Relaxed structures from a DFT study of CO adsorbed on bare RuAl(110)

They can include metastable forms and reference structures, such as a clean host or a free molecule. Learned potentials proposed many of the starting structures, and made any amorphous part.

A slab (Al32CORu32), relaxed in r2SCAN+rVV10 with the first 32 atoms held:
66
Lattice="11.9071 0 0 -5.9535 8.4196 0 0 0 23" pbc="T T F"
Al 1.488 0 5
Al 4.465 0 5
Al 7.442 0 5
Al 10.419 0 5
Ru 0 2.105 5
Ru 2.977 2.105 5
Ru 5.954 2.105 5
Ru 8.93 2.105 5
Al -1.488 4.21 5
Al 1.488 4.21 5
Al 4.465 4.21 5
Al 7.442 4.21 5
Ru -2.977 6.315 5
Ru 0 6.315 5
Ru 2.977 6.315 5
Ru 5.954 6.315 5
Ru 0 0 7.105
Ru 2.977 0 7.105
Ru 5.954 0 7.105
Ru 8.93 0 7.105
Al -1.488 2.105 7.105
Al 1.488 2.105 7.105
Al 4.465 2.105 7.105
Al 7.442 2.105 7.105
Ru -2.977 4.21 7.105
Ru 0 4.21 7.105
Ru 2.977 4.21 7.105
Ru 5.954 4.21 7.105
Al -4.465 6.315 7.105
Al -1.488 6.315 7.105
Al 1.488 6.315 7.105
Al 4.465 6.315 7.105
Al 1.494 0 9.192
Al 4.472 0 9.191
Al 7.436 0 9.191
Al 10.413 0 9.192
Ru 0 2.105 9.206
Ru 2.978 2.1 9.191
Ru 5.953 2.109 9.189
Ru 8.929 2.1 9.193
Al -1.497 4.21 9.188
Al 1.497 4.209 9.188
Al 4.457 4.211 9.188
Al 7.45 4.21 9.188
Ru -2.975 6.319 9.193
Ru 0 6.311 9.19
Ru 2.975 6.319 9.191
Ru 5.954 6.314 9.206
Ru 5.954 0 11.291
Ru 8.902 0.002 11.277
Al 1.49 2.095 11.294
Al 4.465 2.106 11.286
Al 7.441 2.107 11.287
Al 10.419 2.097 11.295
Ru -2.977 4.21 11.291
Ru 0.001 4.22 11.271
Ru 2.977 4.21 11.291
Ru 5.952 4.2 11.27
Al -4.465 6.323 11.295
Al -1.487 6.312 11.287
Al 1.489 6.314 11.287
Al 4.464 6.324 11.294
Ru -2.948 8.418 11.277
Ru 0 0 11.429
C 5.954 8.414 13.301
O 5.955 8.41 14.454

A slab (Al32CORu32), relaxed in r2SCAN+rVV10 with the first 32 atoms held:
66
Lattice="11.9071 0 0 -5.9535 8.4196 0 0 0 23" pbc="T T F"
Al 1.488 0 5
Al 4.465 0 5
Al 7.442 0 5
Al 10.419 0 5
Ru 0 2.105 5
Ru 2.977 2.105 5
Ru 5.954 2.105 5
Ru 8.93 2.105 5
Al -1.488 4.21 5
Al 1.488 4.21 5
Al 4.465 4.21 5
Al 7.442 4.21 5
Ru -2.977 6.315 5
Ru 0 6.315 5
Ru 2.977 6.315 5
Ru 5.954 6.315 5
Ru 0 0 7.105
Ru 2.977 0 7.105
Ru 5.954 0 7.105
Ru 8.93 0 7.105
Al -1.488 2.105 7.105
Al 1.488 2.105 7.105
Al 4.465 2.105 7.105
Al 7.442 2.105 7.105
Ru -2.977 4.21 7.105
Ru 0 4.21 7.105
Ru 2.977 4.21 7.105
Ru 5.954 4.21 7.105
Al -4.465 6.315 7.105
Al -1.488 6.315 7.105
Al 1.488 6.315 7.105
Al 4.465 6.315 7.105
Al 1.489 0 9.226
Al 4.479 0 9.17
Al 7.442 -0.001 9.208
Al 10.405 -0.001 9.17
Ru 0.002 2.101 9.195
Ru 2.976 2.102 9.196
Ru 5.954 2.108 9.187
Ru 8.93 2.108 9.187
Al -1.488 4.209 9.191
Al 1.488 4.215 9.19
Al 4.466 4.209 9.191
Al 7.442 4.204 9.19
Ru -2.979 6.317 9.196
Ru 0 6.31 9.188
Ru 2.977 6.31 9.187
Ru 5.955 6.317 9.197
Ru 5.902 0 11.289
Al -1.483 2.12 11.28
Al 4.462 2.121 11.28
Al 7.441 2.068 11.287
Al 1.486 2.153 11.255
Ru 0.001 4.227 11.29
Ru 2.975 4.224 11.289
Ru 5.955 4.193 11.289
Ru 8.93 4.19 11.29
Al -1.494 6.296 11.281
Al 1.489 6.349 11.287
Al 4.468 6.296 11.281
Al 7.445 6.265 11.257
Ru 3.028 8.418 11.289
Ru -5.946 8.417 11.385
Ru -2.984 8.419 11.385
C 1.489 0.01 12.748
O 1.487 0.018 13.934

A slab (Al32CORu32), relaxed in rev-vdW-DF2 with the first 32 atoms held:
66
Lattice="11.9714 0 0 -5.9857 8.465 0 0 0 23.1242" pbc="T T F"
Al 1.496 0 5.027
Al 4.489 0 5.027
Al 7.482 0 5.027
Al 10.475 0 5.027
Ru 0 2.116 5.027
Ru 2.993 2.116 5.027
Ru 5.986 2.116 5.027
Ru 8.978 2.116 5.027
Al -1.496 4.233 5.027
Al 1.496 4.233 5.027
Al 4.489 4.233 5.027
Al 7.482 4.233 5.027
Ru -2.993 6.349 5.027
Ru 0 6.349 5.027
Ru 2.993 6.349 5.027
Ru 5.986 6.349 5.027
Ru 0 0 7.143
Ru 2.993 0 7.143
Ru 5.986 0 7.143
Ru 8.978 0 7.143
Al -1.496 2.116 7.143
Al 1.496 2.116 7.143
Al 4.489 2.116 7.143
Al 7.482 2.116 7.143
Ru -2.993 4.233 7.143
Ru 0 4.233 7.143
Ru 2.993 4.233 7.143
Ru 5.986 4.233 7.143
Al -4.489 6.349 7.143
Al -1.496 6.349 7.143
Al 1.496 6.349 7.143
Al 4.489 6.349 7.143
Al 1.505 0.002 9.23
Al 4.481 -0.001 9.23
Al 10.467 0.002 9.229
Ru 2.994 2.123 9.242
Ru 5.986 2.112 9.239
Ru 8.977 2.122 9.241
Al -1.496 4.233 9.239
Al 1.496 4.233 9.239
Al 4.497 4.233 9.231
Al 7.475 4.233 9.232
Ru -2.994 6.343 9.242
Ru 2.994 6.343 9.241
Ru 5.986 6.353 9.239
Al 1.505 8.464 9.229
Ru 0.001 2.118 9.255
Ru -0.001 6.348 9.255
Ru 2.993 0.001 11.331
Ru 5.987 0.01 11.311
Ru 8.979 0.001 11.332
Ru 3.024 4.233 11.317
Ru 5.986 4.233 11.331
Ru 8.948 4.234 11.317
Ru 5.985 8.456 11.311
Al -1.497 2.125 11.375
Al 1.497 2.124 11.376
Al 4.49 2.114 11.372
Al 7.482 2.115 11.372
Al -1.496 6.342 11.376
Al 1.497 6.341 11.375
Al -4.49 6.353 11.373
Al 4.489 6.352 11.372
Ru 0.001 4.233 11.483
C 0.004 4.244 13.366
O 0.008 4.251 14.527

A slab (Al32CORu32), relaxed in vdW-DF2 with the first 32 atoms held:
66
Lattice="12.2309 0 0 -6.1155 8.6486 0 0 0 23.6256" pbc="T T F"
Al 1.528 0 5.136
Al 4.586 0 5.136
Al 7.644 0 5.136
Al 10.702 0 5.136
Ru 0 2.162 5.136
Ru 3.058 2.162 5.136
Ru 6.116 2.162 5.136
Ru 9.173 2.162 5.136
Al -1.529 4.324 5.136
Al 1.529 4.324 5.136
Al 4.586 4.324 5.136
Al 7.644 4.324 5.136
Ru -3.058 6.487 5.136
Ru 0 6.487 5.136
Ru 3.058 6.487 5.136
Ru 6.116 6.487 5.136
Ru 0 0 7.298
Ru 3.058 0 7.298
Ru 6.116 0 7.298
Ru 9.173 0 7.298
Al -1.528 2.162 7.298
Al 1.529 2.162 7.298
Al 4.586 2.162 7.298
Al 7.644 2.162 7.298
Ru -3.058 4.324 7.298
Ru 0 4.324 7.298
Ru 3.058 4.324 7.298
Ru 6.116 4.324 7.298
Al -4.586 6.487 7.298
Al -1.528 6.487 7.298
Al 1.529 6.487 7.298
Al 4.586 6.487 7.298
Al 1.538 0.003 9.43
Al 10.693 0.003 9.428
Ru 3.059 2.17 9.438
Ru 6.116 2.158 9.435
Ru 9.172 2.17 9.436
Al -1.524 4.325 9.441
Al 1.524 4.325 9.441
Al 4.597 4.325 9.431
Al 7.635 4.325 9.431
Ru -3.059 6.48 9.438
Ru 3.059 6.48 9.436
Ru 6.115 6.492 9.435
Al -1.538 8.648 9.43
Al 1.538 8.647 9.429
Ru 0 2.17 9.454
Ru 0 6.48 9.454
Ru 3.058 0.001 11.582
Ru 6.118 0.012 11.56
Ru 9.174 0.001 11.583
Al -1.531 2.172 11.612
Al 1.53 2.169 11.612
Al 4.588 2.159 11.614
Al 7.646 2.162 11.613
Ru 3.088 4.324 11.562
Ru 6.116 4.325 11.585
Ru 9.144 4.327 11.563
Al -4.587 6.492 11.614
Al -1.529 6.482 11.613
Al 1.532 6.48 11.61
Al 4.586 6.489 11.613
Ru 6.113 8.639 11.56
Ru 0.001 4.326 11.785
C 0.011 4.331 13.706
O 0.022 4.335 14.867

A slab (Al32CORu32), relaxed in RPBE with the first 32 atoms held:
66
Lattice="12.0857 0 0 -6.0428 8.5458 0 0 0 23.345" pbc="T T F"
Al 1.51 0 5.075
Al 4.532 0 5.075
Al 7.554 0 5.075
Al 10.575 0 5.075
Ru 0 2.137 5.075
Ru 3.022 2.137 5.075
Ru 6.043 2.137 5.075
Ru 9.064 2.137 5.075
Al -1.51 4.273 5.075
Al 1.51 4.273 5.075
Al 4.532 4.273 5.075
Al 7.554 4.273 5.075
Ru -3.022 6.41 5.075
Ru 0 6.41 5.075
Ru 3.022 6.41 5.075
Ru 6.043 6.41 5.075
Ru 0 0 7.212
Ru 3.022 0 7.212
Ru 6.043 0 7.212
Ru 9.064 0 7.212
Al -1.51 2.137 7.212
Al 1.51 2.137 7.212
Al 4.532 2.137 7.212
Al 7.554 2.137 7.212
Ru -3.022 4.273 7.212
Ru 0 4.273 7.212
Ru 3.022 4.273 7.212
Ru 6.043 4.273 7.212
Al -4.532 6.41 7.212
Al -1.51 6.41 7.212
Al 1.51 6.41 7.212
Al 4.532 6.41 7.212
Al 1.52 0.001 9.325
Al 4.523 0 9.325
Al 10.566 0.002 9.324
Ru 0.001 2.138 9.337
Ru 3.022 2.143 9.325
Ru 6.043 2.132 9.321
Ru 9.064 2.144 9.324
Al -1.509 4.273 9.333
Al 1.509 4.274 9.333
Al 4.541 4.273 9.326
Al 7.545 4.274 9.327
Ru -3.022 6.403 9.325
Ru 0 6.409 9.337
Ru 3.022 6.403 9.324
Ru 6.043 6.415 9.321
Al 1.52 8.545 9.324
Ru 3.022 0.001 11.448
Ru 6.044 0.011 11.427
Ru 9.065 0.001 11.449
Ru 3.051 4.273 11.431
Ru 6.043 4.273 11.449
Ru 9.036 4.274 11.432
Ru 6.042 8.536 11.427
Al -1.509 2.148 11.462
Al 1.508 2.146 11.462
Al 4.533 2.135 11.455
Al 7.554 2.136 11.455
Al -4.533 6.412 11.455
Al -1.508 6.401 11.463
Al 1.51 6.4 11.461
Al 4.532 6.411 11.454
Ru 0 4.274 11.619
C 0.008 4.277 13.505
O 0.015 4.28 14.672
